Relaxed surfaces of ScNiB3 (Cmcm)

Miller indices refer to the conventional cell with roughly a = 3.4 Å, b = 17.9 Å, c = 3.1 Å. A slab's termination, or an adsorbate's site, needn't be the most stable one. Unless it was free, the lattice is the bulk crystal's, which may come from another functional.

A (010) slab with CH3 added as an adsorbate (B24CH3Ni8Sc8), relaxed in RPBE with the first 20 atoms held:
44
Lattice="0 6.7544 0 -6.2029 -3.3772 0 0 0 22.4081" pbc="T T F"
Ni -3.877 0 6.341
Ni -0.775 0 6.341
Ni -3.877 3.377 6.341
Ni -0.775 3.377 6.341
B -5.428 -1.689 6.756
B -5.428 1.689 6.756
B -2.326 1.689 6.756
B -2.326 5.066 6.756
B -3.877 -1.689 7.621
B -3.877 1.689 7.621
B -0.775 1.689 7.621
B -0.775 5.066 7.621
Sc -5.428 0 8.573
Sc -2.326 0 8.573
Sc -5.428 3.377 8.573
Sc -2.326 3.377 8.573
B -3.877 -1.689 9.506
B -3.877 1.689 9.506
B -0.775 1.689 9.506
B -0.775 5.066 9.506
B -5.418 -1.69 10.421
B -5.42 1.688 10.396
B -2.333 1.689 10.396
B -2.336 5.064 10.422
Sc -3.875 -0.007 11.33
Sc -0.775 -0.002 11.312
Sc -0.774 3.377 11.314
Sc -3.877 3.401 11.357
B -5.411 1.682 12.228
B -2.342 1.685 12.226
B -5.427 -1.685 12.317
B -2.33 5.069 12.327
B -3.876 1.7 13.086
B -0.765 1.679 13.159
B -0.784 5.055 13.164
B -3.885 -1.624 13.29
Ni -5.582 3.269 13.546
Ni -2.171 3.27 13.547
Ni -5.54 0.112 13.567
Ni -2.191 0.112 13.561
C -3.923 -1.348 14.926
H -3.022 -0.836 15.34
H -4.788 -0.737 15.295
H -4.001 4.483 15.528

A (010) slab with OH added as an adsorbate (B24HNi8OSc8), relaxed in RPBE with the first 20 atoms held:
42
Lattice="0 6.7544 0 -6.2029 -3.3772 0 0 0 22.4081" pbc="T T F"
Ni -3.877 0 6.341
Ni -0.775 0 6.341
Ni -3.877 3.377 6.341
Ni -0.775 3.377 6.341
B -5.428 -1.689 6.756
B -5.428 1.689 6.756
B -2.326 1.689 6.756
B -2.326 5.066 6.756
B -3.877 -1.689 7.621
B -3.877 1.689 7.621
B -0.775 1.689 7.621
B -0.775 5.066 7.621
Sc -5.428 0 8.573
Sc -2.326 0 8.573
Sc -5.428 3.377 8.573
Sc -2.326 3.377 8.573
B -3.877 -1.689 9.506
B -3.877 1.689 9.506
B -0.775 1.689 9.506
B -0.775 5.066 9.506
B -5.418 -1.689 10.422
B -5.421 1.684 10.397
B -2.333 1.684 10.397
B -2.336 5.065 10.422
Sc -0.776 0 11.307
Sc -3.877 3.399 11.344
Sc -0.775 3.378 11.307
Sc -3.877 -0.006 11.351
B -5.411 1.682 12.226
B -2.343 1.682 12.226
B -5.429 -1.682 12.313
B -2.325 5.072 12.313
B -3.877 1.73 13.095
B -0.758 1.696 13.171
B -0.793 5.074 13.171
B -3.877 -1.735 13.267
Ni -5.557 3.275 13.533
Ni -2.196 3.275 13.533
Ni -5.636 0.142 13.584
Ni -2.118 0.142 13.584
O -3.877 -1.213 14.659
H -3.877 -1.891 15.356
